Relaxed structures: HgSnAs2

In HgSnAs2, a fraction x of the Hg atoms was replaced by Mg. Every composition used one cell of 8 atoms with 2 of these sites, and the atoms and the lattice relaxed.

HgSnAs2 (I-42d), relaxed in LDA (GPAW):
{"group": "I-42d", "cell": {"a": 6.052, "c": 11.939}, "sites": [["As", "8d", 0.2496, 0.75, 0.625], ["Hg", "4a", 0, 0, 0], ["Sn", "4b", 0, 0, 0.5]]}

HgSnAs2 (I-42d), relaxed in vdW-DF3-opt2 (Quantum ESPRESSO):
{"group": "I-42d", "cell": {"a": 6.187, "c": 12.165}, "sites": [["As", "8d", 0.2481, 0.75, 0.625], ["Hg", "4a", 0, 0, 0], ["Sn", "4b", 0, 0, 0.5]]}

HgSnAs2 (I-42d), relaxed in HISS+SOC (our DFT code):
{"group": "I-42d", "cell": {"a": 6.073, "c": 11.997}, "sites": [["As", "8d", 0.2472, 0.75, 0.625], ["Hg", "4a", 0, 0, 0], ["Sn", "4b", 0, 0, 0.5]]}

MgHgSn2As4 (I-4), relaxed in vdW-DF3-opt2 (Quantum ESPRESSO):
{"group": "I-4", "cell": {"a": 6.153, "c": 12.067}, "sites": [["As", "8g", 0.2461, 0.25, 0.3732], ["Hg", "2a", 0, 0, 0], ["Mg", "2c", 0, 0.5, 0.25], ["Sn", "2b", 0, 0, 0.5], ["Sn", "2d", 0, 0.5, 0.75]]}

MgHgSn2As4 (I-4), relaxed in r2SCAN+rVV10 (VASP):
{"group": "I-4", "cell": {"a": 6.099, "c": 11.937}, "sites": [["As", "8g", 0.2462, 0.2484, 0.3732], ["Hg", "2a", 0, 0, 0], ["Mg", "2c", 0, 0.5, 0.25], ["Sn", "2b", 0, 0, 0.5], ["Sn", "2d", 0, 0.5, 0.75]]}

MgHgSn2As4 (I-4), relaxed in HISS+SOC (our DFT code):
{"group": "I-4", "cell": {"a": 6.073, "c": 11.892}, "sites": [["As", "8g", 0.2465, 0.7518, 0.6259], ["Hg", "2a", 0, 0, 0], ["Mg", "2c", 0, 0.5, 0.25], ["Sn", "2b", 0, 0, 0.5], ["Sn", "2d", 0, 0.5, 0.75]]}

MgSnAs2 (I-42d), relaxed in vdW-DF3-opt2 (Quantum ESPRESSO):
{"group": "I-42d", "cell": {"a": 6.113, "c": 12.013}, "sites": [["As", "8d", 0.2471, 0.75, 0.125], ["Mg", "4a", 0, 0, 0], ["Sn", "4b", 0, 0, 0.5]]}

MgSnAs2 (I-42d), relaxed in HISS+SOC (our DFT code):
{"group": "I-42d", "cell": {"a": 6.07, "c": 11.833}, "sites": [["As", "8d", 0.2466, 0.75, 0.625], ["Mg", "4a", 0, 0, 0], ["Sn", "4b", 0, 0, 0.5]]}
